Relaxed structures: F-43m ZnTe(100) on Fm-3m SrS(100)

2 cells of ZnTe(100) on 2 of SrS(100), with [001] along [001]; the film is strained by −1.0% and −1.0% in the plane and +1.1% along its normal. The learned potential PET-MAD placed the film on the substrate, for up to three pairs of terminations. DFT then relaxed up to 6 Å on each side of the interface, with the rest of the substrate held and the rest of the film rigid, and the same atoms of each slab alone.

The strained slab of F-43m ZnTe(100) alone (12 Te and 12 Zn atoms), relaxed in r2SCAN+rVV10:
24
Lattice="4.2603 4.2603 0 -4.2603 4.2603 0 0 0 28.8" pbc="T T F"
Te 0.875 3.947 6.622
Te -3.388 4.542 6.623
Zn 0.868 6.374 6.572
Zn -1.256 4.24 8.226
Zn 3.004 4.243 8.228
Te -1.276 2.112 9.784
Te -1.243 6.371 9.784
Zn 0.87 2.11 11.32
Zn 0.87 6.371 11.32
Te -3.39 4.24 12.858
Te 0.87 4.24 12.858
Zn -1.26 4.24 14.397
Zn 3.001 4.24 14.397
Te -1.26 2.11 15.936
Te -1.26 6.371 15.936
Zn 0.87 2.11 17.475
Zn 0.87 6.371 17.475
Te 0.869 4.226 19.016
Te -3.394 4.254 19.014
Zn -1.263 4.242 20.568
Zn 2.999 4.239 20.571
Te -1.566 2.111 22.174
Zn 0.86 2.111 22.228
Te -0.97 6.369 22.181

The interface (12 S, 12 Sr, 12 Te and 12 Zn atoms), relaxed in r2SCAN+rVV10:
48
Lattice="4.2603 4.2603 0 -4.2603 4.2603 0 0 0 50.4" pbc="T T F"
S 0.004 0.003 6.721
S 0.004 4.264 6.721
Sr -2.126 2.133 6.767
Sr -2.126 6.393 6.767
S -2.127 2.134 9.724
S 2.133 2.134 9.724
Sr -4.255 4.264 9.709
Sr 0.005 4.264 9.709
S 0 0 12.731
Sr -2.13 2.13 12.731
Sr 2.13 2.13 12.731
S 0 4.26 12.731
Sr 0 0 15.743
S -2.13 2.13 15.743
S 2.13 2.13 15.743
Sr 0 4.26 15.743
S 0 0.003 18.751
S 0 4.256 18.751
Sr -2.129 6.39 18.755
Sr 2.129 6.389 18.756
Sr 0 4.261 21.722
S -2.109 6.389 21.738
S 2.11 6.389 21.74
Sr 0 8.517 21.722
Te 0.012 2.126 24.645
Zn -1.56 2.125 26.592
Zn 1.583 2.125 26.593
Te -2.12 4.255 28.024
Te 2.14 4.255 28.024
Zn 0.01 4.274 29.578
Zn 0.01 8.496 29.578
Te 0.009 2.125 31.11
Te 0.009 6.385 31.11
Zn -2.121 2.125 32.649
Zn -2.121 6.385 32.649
Te -2.121 4.255 34.187
Te 2.139 4.255 34.187
Zn -4.251 4.255 35.726
Zn 0.009 4.255 35.726
Te 0.009 2.125 37.265
Te 0.009 6.385 37.265
Zn -2.1 2.124 38.795
Zn 2.12 2.127 38.794
Te -2.127 4.254 40.345
Te 2.14 4.255 40.353
Zn 0.005 4.817 41.761
Zn 0.011 7.944 41.768
Te 0.002 6.374 43.7

The strained slab of F-43m ZnTe(100) alone (12 Te and 12 Zn atoms), relaxed in r2SCAN+rVV10:
24
Lattice="4.2603 4.2603 0 -4.2603 4.2603 0 0 0 33.6" pbc="T T F"
Te 0.009 2.116 7.27
Zn -1.549 2.131 9.204
Zn 1.565 2.132 9.205
Te -2.122 4.26 10.637
Te 2.136 4.261 10.638
Zn 0.006 4.276 12.191
Zn 0.007 8.494 12.189
Te 0.006 2.125 13.723
Te 0.006 6.385 13.723
Zn -2.124 2.125 15.261
Zn -2.124 6.385 15.261
Te -2.124 4.255 16.8
Te 2.136 4.255 16.8
Zn -4.254 4.255 18.339
Zn 0.006 4.255 18.339
Te 0.006 2.125 19.878
Te 0.006 6.385 19.878
Zn -2.103 2.124 21.408
Zn 2.117 2.128 21.407
Te -2.13 4.254 22.958
Te 2.138 4.255 22.965
Zn 0.002 4.817 24.374
Zn 0.008 7.944 24.381
Te -0.001 6.375 26.313
